Relaxed surfaces of HgSbAs (R3m)

Miller indices refer to the conventional cell with roughly a = 3.9 Å, c = 22.9 Å. A slab's termination, or an adsorbate's site, needn't be the most stable one. Unless it was free, the lattice is the bulk crystal's, which may come from another functional.

A (0001) slab with C added as an adsorbate (6 As, 1 C, 6 Hg and 6 Sb atoms), relaxed in RPBE with the first 12 atoms held:
19
Lattice="0 6.6644 0 -5.7715 3.3322 0 0 0 25.4292" pbc="T T F"
Sb 0 0 2.917
Sb -1.924 3.332 2.917
Sb -3.848 6.664 2.917
As -3.848 2.221 4.443
As 0 2.221 4.443
As -1.924 5.554 4.443
Hg -1.924 1.111 10.043
Hg -3.848 4.443 10.043
Hg 0 4.443 10.043
Sb -3.848 2.221 12.886
Sb 0 2.221 12.886
Sb -1.924 5.554 12.886
As -1.924 1.111 14.423
As -3.848 4.443 14.423
As 0 4.443 14.423
Hg -1.983 2.335 19.862
Hg -5.091 4.163 19.854
Hg -5.121 7.222 19.879
C -4.064 2.356 20.486

A (0001) slab with C added as an adsorbate (6 As, 1 C, 6 Hg and 6 Sb atoms), relaxed in RPBE with the first 12 atoms held:
19
Lattice="0 6.6644 0 -5.7715 3.3322 0 0 0 25.4292" pbc="T T F"
Hg 0 0 3.147
Hg -1.924 3.332 3.147
Hg -3.848 6.664 3.147
As -1.924 1.111 8.519
As -3.848 4.443 8.519
As 0 4.443 8.519
Sb -3.848 2.221 10.043
Sb 0 2.221 10.043
Sb -1.924 5.554 10.043
Hg -1.924 1.111 12.886
Hg -3.848 4.443 12.886
Hg 0 4.443 12.886
As -2.219 1.281 18.177
Sb -5.077 2.931 18.795
As -0.042 2.171 19.232
As -1.901 5.615 19.232
C -3.336 1.926 19.758
Sb -1.817 2.7 21.213
Sb -3.247 6.888 21.213

A (0001) slab with H added as an adsorbate (6 As, 1 H, 6 Hg and 6 Sb atoms), relaxed in RPBE with the first 12 atoms held:
19
Lattice="0 6.6644 0 -5.7715 3.3322 0 0 0 25.4292" pbc="T T F"
Hg 0 0 3.147
Hg -1.924 3.332 3.147
Hg -3.848 6.664 3.147
As -1.924 1.111 8.519
As -3.848 4.443 8.519
As 0 4.443 8.519
Sb -3.848 2.221 10.043
Sb 0 2.221 10.043
Sb -1.924 5.554 10.043
Hg -1.924 1.111 12.886
Hg -3.848 4.443 12.886
Hg 0 4.443 12.886
H -2.196 1.268 17.515
As -3.264 1.884 18.46
As -5.272 5.142 18.703
As -1.317 5.327 18.703
Sb -1.456 2.981 20.116
Sb -3.309 6.435 20.116
Sb -5.712 3.298 20.56

A (0001) slab with H added as an adsorbate (6 As, 1 H, 6 Hg and 6 Sb atoms), relaxed in RPBE with the first 12 atoms held:
19
Lattice="0 6.6644 0 -5.7715 3.3322 0 0 0 25.4292" pbc="T T F"
Hg 0 0 3.147
Hg -1.924 3.332 3.147
Hg -3.848 6.664 3.147
As -1.924 1.111 8.519
As -3.848 4.443 8.519
As 0 4.443 8.519
Sb -3.848 2.221 10.043
Sb 0 2.221 10.043
Sb -1.924 5.554 10.043
Hg -1.924 1.111 12.886
Hg -3.848 4.443 12.886
Hg 0 4.443 12.886
As -3.848 2.221 18.234
As -1.924 5.554 18.234
As 0 2.221 19.889
Sb -2.453 3.637 20.018
Sb 0 6.054 20.018
Sb -3.319 6.97 20.018
H 0 2.221 21.422

A (0001) slab (6 As, 6 Hg and 6 Sb atoms), relaxed in RPBE with the first 12 atoms held:
18
Lattice="0 6.6644 0 -5.7715 3.3322 0 0 0 25.4292" pbc="T T F"
Hg 0 0 3.147
Hg -1.924 3.332 3.147
Hg -3.848 6.664 3.147
As -1.924 1.111 8.519
As -3.848 4.443 8.519
As 0 4.443 8.519
Sb -3.848 2.221 10.043
Sb 0 2.221 10.043
Sb -1.924 5.554 10.043
Hg -1.924 1.111 12.886
Hg -3.848 4.443 12.886
Hg 0 4.443 12.886
As -0.003 2.159 18.145
As -1.926 5.492 18.146
Sb -1.556 3.484 19.913
Sb -3.851 6.174 19.913
Sb -0.374 6.817 19.914
As -3.85 8.824 20.546

A (0001) slab (2 As, 2 Hg and 2 Sb atoms), relaxed in r2SCAN+D4 with the first 3 atoms held:
6
Lattice="3.8477 0 0 -1.9238 3.3322 0 0 0 25.3809" pbc="T T F"
Hg 1.924 1.111 11.244
Sb 0 2.221 14.136
As 1.924 1.111 15.627
Sb 0 0 7.011
As 0 2.221 8.497
Hg 0 0 18.362

A (1 0 -1 10) slab (9 As, 9 Hg and 9 Sb atoms), relaxed in r2SCAN+D4 with the first 9 atoms held:
27
Lattice="3.8477 0 0 0 13.1272 0 0 0 29.1574" pbc="T T F"
As 1.924 10.77 12.468
Hg 1.924 2.795 12.625
Sb 0 9.036 13.137
As 0 0.462 14.244
Hg 0 5.615 14.401
Sb 1.924 11.855 14.913
As 1.924 3.282 16.02
Hg 1.924 8.434 16.177
Sb 0 1.547 16.689
Hg 0 8.256 7.389
As 0 1.83 7.55
Sb 1.924 0.16 8.243
As 1.924 4.958 9.076
Hg 1.924 10.07 9.251
Sb 0 3.241 9.799
As 0 7.827 10.751
Hg 0 12.923 10.813
Sb 1.924 6.112 11.484
Hg 0 10.556 17.216
As 0 6.097 17.915
Sb 1.924 4.333 18.49
As 1.924 8.745 19.46
As 0 11.981 19.606
Hg 1.924 1.357 20.127
Sb 0 7.155 20.387
Sb 1.924 10.873 21.051
Hg 0 3.507 21.525

A (1 0 -1 10) slab (12 As, 12 Hg and 12 Sb atoms), relaxed in r2SCAN+D4 with the first 6 atoms held:
36
Lattice="3.8477 0 0 0 13.1272 0 0 0 34.4853" pbc="T T F"
As 1.924 3.282 16.02
Hg 1.924 8.434 16.177
Sb 0 1.547 16.689
As 0 6.101 17.796
Hg 0 11.254 17.953
Sb 1.924 4.367 18.465
Hg 0 7.775 7.54
As 0 1.801 7.688
Sb 1.924 0.087 8.286
Hg 1.924 9.881 9.149
As 1.924 4.818 9.301
Sb 0 3.094 10.012
Hg 0 12.809 10.816
As 0 7.743 10.873
Sb 1.924 6.053 11.662
As 1.924 10.79 12.427
Hg 1.924 2.82 12.867
Sb 0 9.066 13.186
As 0 0.467 14.216
Hg 0 5.741 14.598
Sb 1.924 11.859 14.877
As 1.924 8.874 19.63
Hg 1.924 0.906 19.851
Sb 0 7.126 20.276
Hg 0 3.03 21.147
As 0 11.697 21.457
Sb 1.924 9.941 22.072
Hg 1.924 5.022 22.306
As 1.924 1.159 23.497
Sb 0 12.517 24.004
As 1.924 6.929 24.343
As 0 3.745 24.774
Hg 0 9.449 25.522
Sb 1.924 2.3 25.904
Sb 0 6.122 25.96
Hg 1.924 11.6 26.945
